Relaxed crystal structures

TiNF (Pmmn), relaxed in vdW-DF-cx:
{"group": "Pmmn", "origin": 2, "cell": {"a": 3.039, "b": 3.935, "c": 5.94}, "sites": [["Ti", "2a", 0.25, 0.25, 0.1363], ["N", "2b", 0.25, 0.75, 0.0812], ["F", "2b", 0.25, 0.75, 0.6392]]}
